Relaxed surfaces of TmNi2P2 (I4/mmm)

Miller indices refer to the conventional cell with roughly a = 3.8 Å, c = 9.3 Å. A slab's termination, or an adsorbate's site, needn't be the most stable one. Unless it was free, the lattice is the bulk crystal's, which may come from another functional.

A (103) slab (6 Ni, 6 P and 3 Tm atoms), relaxed in RPBE:
15
Lattice="3.8896 0 0 -1.9448 7.4866 0 0 0 21.3934" pbc="T T F"
P 0 6.529 7.885
Ni 1.945 1.35 7.985
P 0 2.31 8.329
Tm 1.945 4.48 8.328
Ni 1.945 7.406 8.795
Ni 0 5.976 10.133
P 0 3.645 10.365
Tm 1.945 1.424 10.697
P 1.945 6.69 11.028
Ni 1.945 4.359 11.26
Ni 0 2.929 12.598
P 0 0.539 13.064
Tm 0 5.855 13.065
Ni 1.945 1.498 13.409
P 1.945 3.806 13.508

A (103) slab with H added as an adsorbate (1 H, 12 Ni, 12 P and 6 Tm atoms), relaxed in RPBE with the first 16 atoms held:
31
Lattice="1.9448 7.4866 0 -7.7792 0 0 0 0 21.3934" pbc="T T F"
P -3.889 6.529 6.635
P 0 6.529 6.635
Ni -5.834 1.35 6.735
Ni -1.945 1.35 6.735
P -3.889 2.31 7.079
P 0 2.31 7.079
Tm -5.834 4.48 7.078
Tm -1.945 4.48 7.078
Ni -5.834 7.406 7.545
Ni -1.945 7.406 7.545
Ni -3.89 5.976 8.883
Ni 0 5.976 8.883
P -3.889 3.645 9.115
P 0 3.645 9.115
Tm -5.834 1.424 9.447
Tm -1.945 1.424 9.447
P -5.833 6.724 9.769
P -1.945 6.686 9.769
Ni -5.826 4.356 10.019
Ni -1.952 4.364 10.036
Ni -3.891 3.002 11.355
Ni -0.006 3.042 11.406
P -3.888 0.643 11.722
Tm -3.966 5.998 11.836
Tm 0.075 5.999 11.817
Ni -5.827 1.596 12.197
Ni -1.956 1.615 12.201
P -5.836 3.883 12.271
P -1.947 3.922 12.288
P -0.006 0.656 12.714
H 0 0.925 14.138

A (103) slab with H added as an adsorbate (1 H, 12 Ni, 12 P and 6 Tm atoms), relaxed in RPBE with the first 16 atoms held:
31
Lattice="1.9448 7.4866 0 -7.7792 0 0 0 0 21.3934" pbc="T T F"
P -3.889 6.529 6.635
P 0 6.529 6.635
Ni -5.834 1.35 6.735
Ni -1.945 1.35 6.735
P -3.889 2.31 7.079
P 0 2.31 7.079
Tm -5.834 4.48 7.078
Tm -1.945 4.48 7.078
Ni -5.834 7.406 7.545
Ni -1.945 7.406 7.545
Ni -3.89 5.976 8.883
Ni 0 5.976 8.883
P -3.889 3.645 9.115
P 0 3.645 9.115
Tm -5.834 1.424 9.447
Tm -1.945 1.424 9.447
P -5.833 6.69 9.755
P -1.946 6.708 9.771
Ni -5.834 4.351 10.006
Ni -1.946 4.401 10.037
Ni 0.013 2.908 11.349
Ni -3.902 2.912 11.354
P -3.903 0.501 11.838
P 0.012 0.528 11.84
Tm -3.94 5.878 11.774
Tm 0.052 5.872 11.77
Ni -1.952 1.423 12.18
Ni -5.829 1.491 12.16
P -1.944 3.665 12.181
P -5.834 3.808 12.277
H -1.937 4.69 13.261

A (103) slab (12 Ni, 12 P and 6 Tm atoms), relaxed in RPBE with the first 16 atoms held:
30
Lattice="1.9448 7.4866 0 -7.7792 0 0 0 0 21.3934" pbc="T T F"
P -3.889 6.529 6.635
P 0 6.529 6.635
Ni -5.834 1.35 6.735
Ni -1.945 1.35 6.735
P -3.889 2.31 7.079
P 0 2.31 7.079
Tm -5.834 4.48 7.078
Tm -1.945 4.48 7.078
Ni -5.834 7.406 7.545
Ni -1.945 7.406 7.545
Ni -3.89 5.976 8.883
Ni 0 5.976 8.883
P -3.889 3.645 9.115
P 0 3.645 9.115
Tm -5.834 1.424 9.447
Tm -1.945 1.424 9.447
P -5.834 6.691 9.779
P -1.945 6.69 9.778
Ni -5.833 4.358 10.011
Ni -1.947 4.357 10.011
Ni -3.888 2.929 11.355
Ni 0 2.928 11.354
P -3.89 0.529 11.817
P 0.001 0.526 11.825
Tm -3.889 5.846 11.82
Tm 0.001 5.846 11.816
Ni -5.834 1.487 12.159
Ni -1.945 1.486 12.159
P -5.836 3.792 12.257
P -1.943 3.793 12.259

A (103) slab with S added as an adsorbate (12 Ni, 12 P, 1 S and 6 Tm atoms), relaxed in RPBE with the first 16 atoms held:
31
Lattice="1.9448 7.4866 0 -7.7792 0 0 0 0 21.3934" pbc="T T F"
P -3.889 6.529 6.635
P 0 6.529 6.635
Ni -5.834 1.35 6.735
Ni -1.945 1.35 6.735
P -3.889 2.31 7.079
P 0 2.31 7.079
Tm -5.834 4.48 7.078
Tm -1.945 4.48 7.078
Ni -5.834 7.406 7.545
Ni -1.945 7.406 7.545
Ni -3.89 5.976 8.883
Ni 0 5.976 8.883
P -3.889 3.645 9.115
P 0 3.645 9.115
Tm -5.834 1.424 9.447
Tm -1.945 1.424 9.447
P -5.833 6.686 9.772
P -1.946 6.674 9.795
Ni -5.834 4.391 10.002
Ni -1.946 4.371 10.066
Ni -3.892 2.909 11.334
Ni 0.003 2.886 11.339
P -3.907 0.594 11.68
P 0.018 0.505 11.81
Tm -0.001 5.843 11.886
Tm -3.884 5.857 11.896
Ni -1.943 1.395 12.187
Ni -5.837 1.495 12.162
P -1.941 3.611 12.2
P -5.836 3.806 12.246
S -1.943 5.146 13.71
